Relaxed structures from a DFT study of the reaction In(CH3)3(g) + H* → In(CH3)2* + CH4(g) (exchange with a surface group; the molecule's C atom bonds to the surface group's H atom, and the rest of the molecule stays on the surface) at a surface N atom on H-covered AlN(000-1)

They can include metastable forms and reference structures, such as a clean host or a free molecule. Learned potentials proposed many of the starting structures, and made any amorphous part.

A slab (Al48C3H36InN51), relaxed in r2SCAN+rVV10 with the first 45 atoms held:
139
Lattice="10.7519 0 0 -5.3759 9.3114 0 0 0 27.5" pbc="T T F"
H 0.842 0.057 6
H 2.317 0.795 6
H 7.594 2.252 6
H 6.218 3.161 6
H 7.692 3.899 6
H 2.218 5.356 6
H 0.842 6.265 6
H 2.317 7.003 6
H -3.158 8.459 6
N 1.792 0 6.337
N 7.168 3.104 6.337
N 1.792 6.208 6.337
H 7.168 0 6.707
H -0.896 1.552 6.707
H 4.48 1.552 6.707
H 1.792 3.104 6.707
H -0.896 4.656 6.707
H 4.48 4.656 6.707
H -3.584 6.208 6.707
H -0.896 7.76 6.707
H 4.48 7.76 6.707
Al 1.792 0 8.287
Al 7.168 0 8.287
Al -0.896 1.552 8.287
Al 4.48 1.552 8.287
Al 1.792 3.104 8.287
Al 7.168 3.104 8.287
Al -0.896 4.656 8.287
Al 4.48 4.656 8.287
Al -3.584 6.208 8.287
Al 1.792 6.208 8.287
Al -0.896 7.76 8.287
Al 4.48 7.76 8.287
N 3.584 0 8.875
N 8.96 0 8.875
N 0.896 1.552 8.875
N 6.272 1.552 8.875
N -1.792 3.104 8.875
N 3.584 3.104 8.875
N 0.896 4.656 8.875
N 6.272 4.656 8.875
N -1.792 6.208 8.875
N 3.584 6.208 8.875
N -4.48 7.76 8.875
N 0.896 7.76 8.875
Al 8.959 -0.001 10.749
Al 3.584 3.104 10.749
Al -1.792 6.207 10.749
Al 3.578 0 10.765
Al 0.899 1.547 10.765
Al 6.275 1.558 10.765
Al 8.953 3.104 10.765
Al 0.898 4.658 10.759
Al 6.275 4.65 10.765
Al 3.581 6.208 10.759
Al -4.477 7.764 10.765
Al 0.898 7.757 10.759
N 1.792 0 11.393
N 4.48 1.553 11.368
N 9.855 1.551 11.368
N 1.792 3.107 11.372
N 7.168 3.104 11.396
N -0.894 4.656 11.372
N 4.479 4.658 11.372
N -3.583 6.207 11.368
N 1.792 6.207 11.383
N -0.893 7.758 11.372
N 4.478 7.758 11.372
N 1.791 9.309 11.372
Al 7.161 0 13.249
Al 4.487 1.542 13.244
Al -0.891 1.563 13.244
Al 1.785 3.104 13.249
Al -0.893 4.649 13.249
Al 4.484 4.662 13.249
Al 7.156 6.207 13.244
Al -0.892 7.766 13.249
Al 4.483 7.753 13.249
Al 1.792 0 13.294
Al 7.168 3.104 13.298
Al 1.792 6.207 13.265
N 3.604 -0.001 13.868
N 8.96 0.003 13.873
N 6.264 1.533 13.875
N 0.887 1.569 13.868
N -1.772 3.106 13.875
N 3.586 3.102 13.873
N 0.895 4.657 13.884
N 6.26 4.671 13.875
N -1.795 6.206 13.873
N 3.583 6.206 13.884
N 6.261 7.743 13.868
N 0.898 7.76 13.884
Al 8.966 0.007 15.735
Al 3.587 3.095 15.734
Al -1.802 6.21 15.734
Al 0.93 1.495 15.763
Al 6.305 1.607 15.771
Al 8.895 3.105 15.771
Al 6.303 4.599 15.771
Al 0.917 4.688 15.765
Al 3.545 6.209 15.766
Al 0.914 7.725 15.765
Al -4.448 7.817 15.763
Al -1.858 9.31 15.763
N 1.792 0 16.285
N 4.483 1.546 16.335
N -0.892 1.557 16.335
N 1.796 3.103 16.316
N 7.168 3.104 16.297
N -0.896 4.662 16.335
N 4.474 4.652 16.334
N 7.161 6.208 16.335
N -0.898 7.757 16.317
N 4.478 7.763 16.317
N 1.798 9.308 16.335
N 1.792 6.207 16.378
H 1.795 3.106 17.339
H -0.894 7.756 17.339
H 4.476 7.761 17.34
H -0.89 1.543 17.358
H 4.469 1.551 17.358
H 4.47 4.642 17.357
H -0.902 4.67 17.358
H -3.579 6.217 17.358
H 1.808 9.309 17.358
In 1.79 6.204 18.671
H 0.389 3.702 18.885
H 4.656 6.24 18.886
H 0.336 8.672 18.9
H 2.085 3.482 19.346
H -0.717 7.316 19.338
C 1.242 4.179 19.376
C 3.817 6.74 19.378
C 0.311 7.689 19.379
H 4 7.818 19.351
H 0.972 4.292 20.429
H 3.855 6.447 20.431
H 0.536 7.854 20.437

A slab (Al48C3H36InN51), relaxed in r2SCAN+rVV10 with the first 45 atoms held:
139
Lattice="10.7519 0 0 -5.3759 9.3114 0 0 0 27.5" pbc="T T F"
H 0.842 0.057 6
H 2.317 0.795 6
H 7.594 2.252 6
H 6.218 3.161 6
H 7.692 3.899 6
H 2.218 5.356 6
H 0.842 6.265 6
H 2.317 7.003 6
H -3.158 8.459 6
N 1.792 0 6.337
N 7.168 3.104 6.337
N 1.792 6.208 6.337
H 7.168 0 6.707
H -0.896 1.552 6.707
H 4.48 1.552 6.707
H 1.792 3.104 6.707
H -0.896 4.656 6.707
H 4.48 4.656 6.707
H -3.584 6.208 6.707
H -0.896 7.76 6.707
H 4.48 7.76 6.707
Al 1.792 0 8.287
Al 7.168 0 8.287
Al -0.896 1.552 8.287
Al 4.48 1.552 8.287
Al 1.792 3.104 8.287
Al 7.168 3.104 8.287
Al -0.896 4.656 8.287
Al 4.48 4.656 8.287
Al -3.584 6.208 8.287
Al 1.792 6.208 8.287
Al -0.896 7.76 8.287
Al 4.48 7.76 8.287
N 3.584 0 8.875
N 8.96 0 8.875
N 0.896 1.552 8.875
N 6.272 1.552 8.875
N -1.792 3.104 8.875
N 3.584 3.104 8.875
N 0.896 4.656 8.875
N 6.272 4.656 8.875
N -1.792 6.208 8.875
N 3.584 6.208 8.875
N -4.48 7.76 8.875
N 0.896 7.76 8.875
Al 8.959 -0.001 10.749
Al 3.584 3.104 10.749
Al -1.792 6.208 10.749
Al 3.578 0 10.765
Al 0.899 1.546 10.765
Al 6.275 1.557 10.765
Al 8.953 3.104 10.764
Al 0.897 4.658 10.76
Al 6.275 4.65 10.765
Al 3.581 6.207 10.759
Al -4.477 7.765 10.765
Al 0.897 7.757 10.759
N 1.792 0 11.394
N -0.897 1.551 11.367
N 4.48 1.553 11.369
N 1.792 3.106 11.372
N 7.168 3.104 11.395
N -0.894 4.657 11.372
N 4.478 4.657 11.372
N -3.583 6.207 11.368
N 1.792 6.208 11.383
N -0.893 7.759 11.373
N 4.478 7.758 11.372
N 1.791 9.309 11.372
Al 4.486 1.542 13.246
Al -0.89 1.563 13.243
Al 1.785 3.104 13.249
Al -0.893 4.65 13.248
Al 4.484 4.662 13.249
Al 7.155 6.207 13.244
Al 4.483 7.753 13.248
Al 1.784 9.31 13.249
Al 1.792 0 13.295
Al 7.168 3.103 13.297
Al 1.792 6.207 13.265
Al -0.891 7.766 13.25
N 8.961 0.003 13.871
N 6.264 1.533 13.873
N 0.888 1.569 13.869
N -1.772 3.106 13.872
N 3.586 3.102 13.875
N 0.895 4.656 13.881
N 6.261 4.671 13.873
N -1.795 6.208 13.873
N 3.583 6.207 13.882
N 6.26 7.743 13.87
N 0.897 7.758 13.887
N -1.772 9.31 13.872
Al 8.966 0.01 15.73
Al 3.589 3.096 15.738
Al -1.803 6.211 15.734
Al 0.931 1.495 15.765
Al 6.305 1.607 15.769
Al 8.894 3.105 15.767
Al 6.303 4.598 15.769
Al 0.915 4.685 15.761
Al 3.545 6.206 15.764
Al 0.916 7.722 15.771
Al -4.449 7.816 15.765
Al -1.857 9.31 15.767
N 1.791 -0.001 16.289
N 4.484 1.546 16.337
N -0.892 1.558 16.333
N 1.797 3.103 16.32
N 7.168 3.103 16.293
N -0.899 4.664 16.325
N 4.476 4.654 16.33
N 7.16 6.208 16.335
N -0.897 7.756 16.327
N 4.474 7.764 16.319
N 1.799 9.308 16.33
N 1.792 6.2 16.379
H 1.788 3.11 17.343
H -0.899 4.673 17.347
H -0.895 7.755 17.35
H 4.464 7.767 17.341
H 7.19 0.001 17.352
H -0.893 1.547 17.356
H 4.475 1.553 17.36
H 4.475 4.665 17.354
H -3.583 6.21 17.358
In 1.78 6.111 18.669
H 0.161 3.687 18.754
H 0.54 8.711 18.864
H 4.575 6.86 19.028
C 0.955 4.16 19.338
H 4.31 5.152 19.39
C 3.856 6.147 19.438
H -0.552 7.446 19.439
C 0.496 7.757 19.397
H 1.757 3.425 19.46
H 0.543 4.335 20.336
H 0.8 7.96 20.428
H 3.763 6.387 20.502

A slab (Al48C2H32InN51), relaxed in r2SCAN+rVV10 with the first 45 atoms held:
134
Lattice="10.7519 0 0 -5.3759 9.3114 0 0 0 27.5" pbc="T T F"
H 0.842 0.057 6
H 2.317 0.795 6
H 7.594 2.252 6
H 6.218 3.161 6
H 7.692 3.899 6
H 2.218 5.356 6
H 0.842 6.265 6
H 2.317 7.003 6
H -3.158 8.459 6
N 1.792 0 6.337
N 7.168 3.104 6.337
N 1.792 6.208 6.337
H 7.168 0 6.707
H -0.896 1.552 6.707
H 4.48 1.552 6.707
H 1.792 3.104 6.707
H -0.896 4.656 6.707
H 4.48 4.656 6.707
H -3.584 6.208 6.707
H -0.896 7.76 6.707
H 4.48 7.76 6.707
Al 1.792 0 8.287
Al 7.168 0 8.287
Al -0.896 1.552 8.287
Al 4.48 1.552 8.287
Al 1.792 3.104 8.287
Al 7.168 3.104 8.287
Al -0.896 4.656 8.287
Al 4.48 4.656 8.287
Al -3.584 6.208 8.287
Al 1.792 6.208 8.287
Al -0.896 7.76 8.287
Al 4.48 7.76 8.287
N 3.584 0 8.875
N 8.96 0 8.875
N 0.896 1.552 8.875
N 6.272 1.552 8.875
N -1.792 3.104 8.875
N 3.584 3.104 8.875
N 0.896 4.656 8.875
N 6.272 4.656 8.875
N -1.792 6.208 8.875
N 3.584 6.208 8.875
N -4.48 7.76 8.875
N 0.896 7.76 8.875
Al 3.584 3.103 10.75
Al -1.793 6.212 10.746
Al 3.577 0.001 10.769
Al 8.96 0 10.753
Al 0.9 1.545 10.765
Al 6.273 1.553 10.766
Al 8.953 3.098 10.762
Al 0.898 4.657 10.761
Al 6.274 4.651 10.764
Al 3.584 6.209 10.757
Al -4.477 7.77 10.766
Al 0.898 7.759 10.756
N 1.792 0.002 11.408
N -0.893 1.549 11.376
N 4.48 1.551 11.373
N 1.793 3.101 11.367
N 7.166 3.1 11.389
N -0.902 4.656 11.353
N 4.477 4.658 11.371
N -3.585 6.211 11.364
N 1.794 6.214 11.372
N -0.889 7.761 11.377
N 4.479 7.759 11.375
N 1.792 9.306 11.383
Al 1.791 3.093 13.246
Al -0.911 4.65 13.22
Al 4.483 4.657 13.249
Al 1.795 6.214 13.247
Al 7.153 6.215 13.238
Al 1.789 0.012 13.318
Al 4.484 1.543 13.253
Al -0.877 1.561 13.258
Al 7.166 3.096 13.285
Al -0.886 7.768 13.256
Al 4.484 7.756 13.252
Al 1.786 9.304 13.265
N 0.883 4.661 13.801
N 8.963 0.002 13.888
N 6.264 1.528 13.879
N 0.892 1.58 13.913
N -1.778 3.103 13.857
N 3.588 3.102 13.875
N 6.269 4.67 13.854
N -1.798 6.213 13.859
N 3.582 6.209 13.88
N 0.902 7.747 13.92
N 6.259 7.748 13.881
N -1.77 9.307 13.885
Al 0.895 4.645 15.643
Al 8.972 0.013 15.748
Al 8.888 3.099 15.747
Al 6.314 4.594 15.74
Al -1.807 6.209 15.714
Al 3.518 0.003 15.779
Al 6.295 1.603 15.773
Al 3.543 3.105 15.753
Al 3.545 6.194 15.757
Al 0.928 7.678 15.816
Al -4.448 7.832 15.774
Al 0.965 1.57 15.859
N 1.793 0.013 16.315
N 4.476 1.553 16.338
N 7.167 3.098 16.293
N -0.907 4.659 16.258
N 4.501 4.655 16.297
N 7.16 6.211 16.324
N 4.469 7.754 16.343
N -0.896 1.566 16.352
N 1.797 3.195 16.399
N 1.793 6.118 16.399
N -0.896 7.745 16.35
N 1.795 9.291 16.354
H 4.555 4.633 17.315
H -0.871 4.653 17.278
H -3.571 6.19 17.346
H 7.192 0.019 17.376
H 4.448 1.576 17.36
H 9.819 1.584 17.374
H -0.949 7.728 17.372
H 4.473 7.764 17.366
In 1.886 4.617 18.204
H -0.607 3.8 19.189
H 4.381 3.858 19.245
H -0.524 5.57 19.233
H 4.272 5.625 19.226
C 0.046 4.651 19.392
C 3.71 4.705 19.406
H 0.321 4.613 20.448
H 3.413 4.699 20.455
